Relaxed structures: I41/amd Mg2NF(001) on P-4m2 AlGaAs2(100) [zincblende (110)]

4 cells of Mg2NF(001) on 3 of AlGaAs2(100), with [110] along [001]; the film is strained by +2.0% and −3.5% in the plane and +0.8% along its normal. The learned potential PET-MAD placed the film on the substrate, for up to three pairs of terminations. DFT then relaxed up to 6 Å on each side of the interface, with the rest of the substrate held and the rest of the film rigid, and the same atoms of each slab alone.

The interface (18 Al, 36 As, 32 F, 18 Ga, 64 Mg and 32 N atoms), relaxed in r2SCAN+rVV10:
200
Lattice="0 5.6719 0 -11.9877 0 0 0 0 57.6" pbc="T T F"
As -9.993 4.082 7.261
As -5.997 4.082 7.261
As -2.001 4.082 7.261
Ga -7.995 5.254 7.953
Ga -3.999 5.254 7.953
Ga -0.003 5.254 7.953
Al -9.99 2.846 9.393
Al -5.994 2.846 9.393
Al -1.998 2.846 9.393
As -7.994 1.431 9.51
As -3.998 1.431 9.51
As -0.002 1.431 9.51
As -9.987 4.216 11.465
As -5.991 4.216 11.465
As -1.995 4.216 11.465
Ga -11.984 5.653 11.508
Ga -7.988 5.653 11.508
Ga -3.992 5.653 11.508
As -7.992 1.421 13.487
As -3.996 1.421 13.487
As 0 1.421 13.487
Al -9.99 2.836 13.487
Al -5.994 2.836 13.487
Al -1.998 2.836 13.487
Ga -7.992 0 15.485
Ga -3.996 0 15.485
Ga 0 0 15.485
As -9.99 4.251 15.485
As -5.994 4.251 15.485
As -1.998 4.251 15.485
As -7.992 1.421 17.483
As -3.996 1.421 17.483
As 0 1.421 17.483
Al -9.99 2.836 17.483
Al -5.994 2.836 17.483
Al -1.998 2.836 17.483
Ga -7.992 0 19.48
Ga -3.996 0 19.48
Ga 0 0 19.48
As -9.99 4.251 19.48
As -5.994 4.251 19.48
As -1.998 4.251 19.48
As -7.992 1.421 21.478
As -3.996 1.421 21.478
As 0 1.421 21.478
Al -9.99 2.836 21.478
Al -5.994 2.836 21.478
Al -1.998 2.836 21.478
Ga -7.992 0 23.476
Ga -3.996 0 23.476
Ga 0 0 23.476
As -9.99 4.251 23.476
As -5.994 4.251 23.476
As -1.998 4.251 23.476
As -0.017 1.44 25.435
Al -10.001 2.834 25.449
As -8 1.418 25.478
As -3.986 1.412 25.47
Al -5.986 2.835 25.474
Al -2.009 2.869 25.536
Ga -0.122 0.061 27.437
As -10.075 4.277 27.443
Ga -3.887 0.013 27.488
As -5.98 4.331 27.458
Ga -8.042 5.635 27.463
As -1.975 4.193 27.643
Al -10.043 2.388 28.934
Al -6.01 2.497 29.003
As -3.904 1.49 29.403
As -0.072 1.257 29.55
As -8.002 1.249 29.574
Al -1.914 2.925 29.87
N -1.89 3.399 31.692
Mg -0.265 4.987 31.699
Mg -3.563 1.772 31.962
Mg -9.323 1.894 32.069
F -10.905 3.425 32.111
Mg -6.464 4.785 32.136
F -4.854 3.277 32.365
N -4.972 0.427 32.544
N -10.844 0.569 32.523
F -1.929 0.556 32.493
N -7.889 3.349 32.493
Mg -0.349 2.012 32.648
Mg -3.42 4.726 32.654
F -7.902 0.504 32.767
Mg -6.405 1.915 32.83
Mg -9.412 4.759 32.803
Mg -10.894 0.534 34.562
Mg -4.912 0.477 34.584
Mg -7.899 3.349 34.613
Mg -1.886 3.372 34.81
F -3.368 1.927 34.891
N -0.425 1.995 34.886
N -3.366 4.729 34.903
N -6.383 1.937 34.976
N -9.412 4.756 34.967
F -0.425 4.801 35.029
F -9.405 1.929 35.058
F -6.391 4.763 35.068
Mg -7.901 0.515 35.296
Mg -1.901 0.528 35.253
Mg -4.906 3.336 35.319
Mg -10.877 3.364 35.34
Mg -6.397 1.937 37.076
Mg -0.403 1.937 37.076
Mg -9.394 4.773 37.076
Mg -3.4 4.773 37.076
F -10.891 0.518 37.456
N -7.895 0.518 37.458
F -4.897 0.518 37.456
N -1.901 0.518 37.458
N -10.892 3.354 37.458
F -7.894 3.354 37.456
N -4.898 3.354 37.458
F -1.9 3.354 37.456
Mg -9.393 1.936 37.84
Mg -3.4 1.936 37.84
Mg -6.397 4.772 37.84
Mg -0.403 4.772 37.84
Mg -7.896 0.518 39.592
Mg -1.903 0.518 39.592
Mg -10.893 3.354 39.592
Mg -4.899 3.354 39.592
N -9.393 1.937 39.974
F -6.396 1.934 39.974
N -3.399 1.937 39.974
F -0.402 1.934 39.974
F -9.393 4.77 39.974
N -6.396 4.773 39.974
F -3.399 4.77 39.974
N -0.402 4.773 39.974
Mg -10.891 0.518 40.355
Mg -4.897 0.518 40.355
Mg -7.894 3.354 40.355
Mg -1.9 3.354 40.355
Mg -9.394 1.937 42.108
Mg -3.4 1.937 42.108
Mg -6.397 4.773 42.108
Mg -0.403 4.773 42.108
N -10.892 0.518 42.49
F -7.894 0.518 42.487
N -4.898 0.518 42.49
F -1.9 0.518 42.487
F -10.891 3.354 42.487
N -7.895 3.354 42.49
F -4.897 3.354 42.487
N -1.901 3.354 42.49
Mg -6.397 1.936 42.871
Mg -0.403 1.936 42.871
Mg -9.393 4.772 42.871
Mg -3.4 4.772 42.871
Mg -10.893 0.518 44.623
Mg -4.899 0.518 44.623
Mg -7.896 3.354 44.623
Mg -1.903 3.354 44.623
F -9.393 1.934 45.005
N -6.396 1.937 45.005
F -3.399 1.934 45.005
N -0.402 1.937 45.005
N -9.393 4.773 45.005
F -6.396 4.77 45.005
N -3.399 4.773 45.005
F -0.402 4.77 45.005
Mg -7.894 0.518 45.387
Mg -1.9 0.518 45.387
Mg -10.891 3.354 45.387
Mg -4.897 3.354 45.387
Mg -6.397 1.937 47.12
Mg -0.404 1.937 47.12
Mg -9.394 4.773 47.12
Mg -3.4 4.773 47.12
F -10.891 0.517 47.452
N -7.896 0.518 47.528
F -4.898 0.517 47.452
N -1.902 0.518 47.528
N -10.893 3.354 47.528
F -7.894 3.353 47.452
N -4.899 3.354 47.528
F -1.901 3.353 47.452
Mg -9.394 1.936 47.911
Mg -3.4 1.936 47.911
Mg -6.397 4.772 47.911
Mg -0.403 4.772 47.911
Mg -7.897 0.518 49.746
Mg -1.903 0.518 49.746
Mg -10.894 3.354 49.746
Mg -4.9 3.354 49.746
N -9.394 1.936 50.008
N -3.4 1.936 50.008
N -6.397 4.772 50.008
N -0.403 4.772 50.008
Mg -10.894 0.519 50.385
Mg -4.9 0.519 50.385
F -6.397 1.935 50.355
F -0.403 1.935 50.355
Mg -7.897 3.355 50.385
Mg -1.903 3.355 50.385
F -9.394 4.771 50.355
F -3.4 4.771 50.355

The strained slab of I41/amd Mg2NF(001) alone (32 F, 64 Mg and 32 N atoms), relaxed in r2SCAN+rVV10:
128
Lattice="0 5.6719 0 -11.9877 0 0 0 0 32" pbc="T T F"
F -7.903 0.531 6.905
F -1.909 0.531 6.902
Mg -9.402 1.949 6.856
Mg -3.408 1.949 6.855
F -10.9 3.367 6.903
F -4.906 3.367 6.903
Mg -6.405 4.785 6.856
Mg -0.411 4.785 6.855
N -10.9 0.531 7.211
N -4.906 0.531 7.211
N -7.903 3.367 7.211
N -1.91 3.367 7.211
Mg -6.405 1.949 7.491
Mg -0.411 1.949 7.49
Mg -9.402 4.785 7.491
Mg -3.408 4.785 7.49
Mg -10.9 0.531 9.32
Mg -4.906 0.531 9.32
Mg -7.903 3.367 9.32
Mg -1.909 3.367 9.32
F -9.402 1.949 9.744
N -6.405 1.949 9.694
F -3.408 1.949 9.746
N -0.411 1.949 9.694
N -9.402 4.785 9.694
F -6.405 4.785 9.744
N -3.408 4.785 9.694
F -0.411 4.785 9.746
Mg -7.903 0.531 10.103
Mg -1.909 0.531 10.103
Mg -10.9 3.367 10.103
Mg -4.906 3.367 10.103
Mg -6.405 1.95 11.847
Mg -0.411 1.95 11.847
Mg -9.402 4.786 11.847
Mg -3.408 4.786 11.847
F -10.899 0.531 12.226
N -7.903 0.531 12.229
F -4.905 0.531 12.226
N -1.909 0.531 12.229
N -10.9 3.367 12.229
F -7.902 3.367 12.226
N -4.906 3.367 12.229
F -1.908 3.367 12.226
Mg -9.402 1.949 12.61
Mg -3.408 1.949 12.61
Mg -6.405 4.785 12.61
Mg -0.411 4.785 12.61
Mg -7.904 0.531 14.363
Mg -1.911 0.531 14.363
Mg -10.901 3.367 14.363
Mg -4.907 3.367 14.363
N -9.401 1.95 14.744
F -6.404 1.947 14.744
N -3.407 1.95 14.744
F -0.41 1.947 14.744
F -9.401 4.783 14.744
N -6.404 4.785 14.744
F -3.407 4.783 14.744
N -0.41 4.785 14.744
Mg -10.899 0.531 15.126
Mg -4.905 0.531 15.126
Mg -7.902 3.367 15.126
Mg -1.909 3.367 15.126
Mg -9.402 1.95 16.879
Mg -3.408 1.95 16.879
Mg -6.405 4.786 16.879
Mg -0.411 4.786 16.879
N -10.9 0.531 17.261
F -7.902 0.531 17.258
N -4.906 0.531 17.261
F -1.908 0.531 17.258
F -10.899 3.367 17.258
N -7.903 3.367 17.261
F -4.905 3.367 17.258
N -1.909 3.367 17.261
Mg -6.405 1.949 17.642
Mg -0.411 1.949 17.642
Mg -9.402 4.785 17.642
Mg -3.408 4.785 17.642
Mg -10.901 0.531 19.394
Mg -4.907 0.531 19.394
Mg -7.904 3.367 19.394
Mg -1.911 3.367 19.394
F -9.401 1.947 19.776
N -6.404 1.95 19.776
F -3.407 1.947 19.776
N -0.41 1.95 19.776
N -9.401 4.785 19.776
F -6.404 4.783 19.776
N -3.407 4.785 19.776
F -0.41 4.783 19.776
Mg -7.902 0.531 20.158
Mg -1.909 0.531 20.158
Mg -10.899 3.367 20.158
Mg -4.905 3.367 20.158
Mg -6.405 1.95 21.891
Mg -0.412 1.95 21.891
Mg -9.402 4.785 21.891
Mg -3.408 4.785 21.891
F -10.899 0.53 22.223
F -4.906 0.53 22.223
F -7.903 3.366 22.223
F -1.909 3.366 22.223
N -7.904 0.531 22.299
N -1.91 0.531 22.299
N -10.901 3.367 22.299
N -4.907 3.367 22.299
Mg -9.402 1.949 22.682
Mg -3.408 1.949 22.682
Mg -6.405 4.785 22.682
Mg -0.411 4.785 22.682
Mg -7.905 0.531 24.517
Mg -1.911 0.531 24.517
Mg -10.902 3.366 24.517
Mg -4.908 3.366 24.517
N -9.402 1.949 24.779
N -3.408 1.949 24.779
N -6.405 4.785 24.779
N -0.411 4.785 24.779
F -6.405 1.948 25.126
F -0.411 1.948 25.126
F -9.402 4.784 25.126
F -3.408 4.784 25.126
Mg -10.902 0.532 25.155
Mg -4.908 0.532 25.155
Mg -7.905 3.368 25.155
Mg -1.911 3.368 25.155

The interface (18 Al, 36 As, 32 F, 18 Ga, 64 Mg and 32 N atoms), relaxed in r2SCAN+rVV10:
200
Lattice="0 5.6719 0 -11.9877 0 0 0 0 57.6" pbc="T T F"
As -8.001 1.241 7.26
As -4.005 1.241 7.26
As -0.009 1.241 7.26
Al -9.998 2.427 7.917
Al -6.002 2.427 7.917
Al -2.006 2.427 7.917
Ga -7.992 0.022 9.407
Ga -3.996 0.022 9.407
Ga 0 0.022 9.407
As -9.991 4.26 9.499
As -5.995 4.26 9.499
As -1.999 4.26 9.499
As -7.995 1.405 11.474
As -3.999 1.405 11.474
As -0.003 1.405 11.474
Al -9.992 2.828 11.499
Al -5.996 2.828 11.499
Al -2 2.828 11.499
Ga -7.992 0 13.485
Ga -3.996 0 13.485
Ga 0 0 13.485
As -9.99 4.251 13.485
As -5.994 4.251 13.485
As -1.998 4.251 13.485
As -7.992 1.421 15.483
As -3.996 1.421 15.483
As 0 1.421 15.483
Al -9.99 2.836 15.483
Al -5.994 2.836 15.483
Al -1.998 2.836 15.483
Ga -7.992 0 17.48
Ga -3.996 0 17.48
Ga 0 0 17.48
As -9.99 4.251 17.48
As -5.994 4.251 17.48
As -1.998 4.251 17.48
As -7.992 1.421 19.478
As -3.996 1.421 19.478
As 0 1.421 19.478
Al -9.99 2.836 19.478
Al -5.994 2.836 19.478
Al -1.998 2.836 19.478
Ga -7.992 0 21.476
Ga -3.996 0 21.476
Ga 0 0 21.476
As -9.99 4.251 21.476
As -5.994 4.251 21.476
As -1.998 4.251 21.476
As -7.992 1.421 23.474
As -3.996 1.421 23.474
As 0 1.421 23.474
Al -9.99 2.836 23.474
Al -5.994 2.836 23.474
Al -1.998 2.836 23.474
As -2.011 4.265 25.443
Ga -0.007 5.657 25.436
Ga -4.002 0.032 25.534
As -9.992 4.245 25.481
As -5.979 4.248 25.466
Ga -7.979 5.664 25.46
As -0.063 1.438 27.43
As -7.965 1.498 27.439
Al -2.085 2.88 27.446
Al -10.024 2.803 27.476
Al -5.896 2.871 27.493
As -3.977 1.389 27.615
Ga -0.053 5.241 28.943
Ga -7.98 5.336 28.989
As -2.068 4.097 29.539
As -5.907 4.269 29.451
As -9.988 4.099 29.561
Ga -3.91 0.098 29.822
N -3.851 0.592 31.738
Mg -2.217 2.166 31.704
Mg -5.498 4.67 31.995
F -0.863 0.613 32.083
Mg -8.401 1.98 32.146
Mg -11.268 4.771 32.061
F -6.812 0.492 32.358
N -9.836 0.55 32.496
F -3.873 3.425 32.482
N -0.801 3.434 32.512
N -6.917 3.311 32.55
Mg -2.295 4.873 32.636
Mg -5.372 1.94 32.653
Mg -11.354 1.958 32.797
F -9.846 3.376 32.755
Mg -8.354 4.789 32.83
Mg -9.847 0.55 34.611
Mg -6.861 3.352 34.587
Mg -0.851 3.405 34.553
Mg -3.831 0.573 34.789
N -5.313 1.93 34.905
F -5.313 4.801 34.877
N -2.369 4.865 34.883
N -11.359 1.957 34.967
F -2.371 2 35.022
N -8.331 4.811 34.978
F -8.338 1.965 35.069
F -11.352 4.801 35.058
Mg -6.853 0.539 35.318
Mg -0.836 0.564 35.338
Mg -9.848 3.388 35.296
Mg -3.846 3.4 35.253
Mg -11.34 1.974 37.075
Mg -5.346 1.974 37.075
Mg -8.343 4.81 37.075
Mg -2.349 4.81 37.075
F -9.841 0.556 37.455
N -6.844 0.555 37.457
F -3.847 0.556 37.455
N -0.85 0.555 37.457
N -9.841 3.391 37.457
F -6.844 3.392 37.455
N -3.847 3.391 37.457
F -0.85 3.392 37.455
Mg -8.343 1.973 37.839
Mg -2.349 1.973 37.839
Mg -11.34 4.809 37.839
Mg -5.346 4.809 37.839
Mg -6.846 0.555 39.591
Mg -0.852 0.555 39.591
Mg -9.843 3.391 39.591
Mg -3.849 3.391 39.591
F -11.339 1.972 39.973
N -8.343 1.974 39.973
F -5.345 1.972 39.973
N -2.349 1.974 39.973
N -11.34 4.81 39.973
F -8.342 4.808 39.973
N -5.346 4.81 39.973
F -2.348 4.808 39.973
Mg -9.841 0.555 40.355
Mg -3.847 0.555 40.355
Mg -6.844 3.391 40.355
Mg -0.85 3.391 40.355
Mg -8.343 1.974 42.107
Mg -2.349 1.974 42.107
Mg -11.34 4.81 42.107
Mg -5.346 4.81 42.107
N -9.841 0.555 42.489
F -6.844 0.556 42.486
N -3.847 0.555 42.489
F -0.85 0.556 42.486
F -9.841 3.392 42.486
N -6.844 3.391 42.489
F -3.847 3.392 42.486
N -0.85 3.391 42.489
Mg -11.34 1.973 42.87
Mg -5.346 1.973 42.87
Mg -8.343 4.809 42.87
Mg -2.349 4.809 42.87
Mg -9.843 0.555 44.623
Mg -3.849 0.555 44.623
Mg -6.846 3.391 44.623
Mg -0.852 3.391 44.623
N -11.34 1.974 45.004
F -8.342 1.972 45.004
N -5.346 1.974 45.004
F -2.348 1.972 45.004
F -11.339 4.808 45.004
N -8.343 4.81 45.004
F -5.345 4.808 45.004
N -2.349 4.81 45.004
Mg -6.844 0.555 45.386
Mg -0.85 0.555 45.386
Mg -9.841 3.391 45.386
Mg -3.847 3.391 45.386
Mg -11.341 1.974 47.12
Mg -5.347 1.974 47.12
Mg -8.344 4.81 47.12
Mg -2.35 4.81 47.12
F -9.841 0.554 47.451
N -6.845 0.555 47.528
F -3.847 0.554 47.451
N -0.852 0.555 47.528
N -9.842 3.391 47.528
F -6.844 3.39 47.451
N -3.848 3.391 47.528
F -0.85 3.39 47.451
Mg -8.344 1.973 47.911
Mg -2.35 1.973 47.911
Mg -11.341 4.809 47.911
Mg -5.347 4.809 47.911
Mg -6.847 0.555 49.745
Mg -0.853 0.555 49.745
Mg -9.844 3.391 49.745
Mg -3.85 3.391 49.745
N -8.343 1.974 50.007
N -2.349 1.974 50.007
N -11.34 4.81 50.007
N -5.346 4.81 50.007
Mg -9.843 0.556 50.384
Mg -3.85 0.556 50.384
F -11.34 1.972 50.354
F -5.346 1.972 50.354
Mg -6.846 3.392 50.384
Mg -0.853 3.392 50.384
F -8.343 4.808 50.354
F -2.349 4.808 50.354
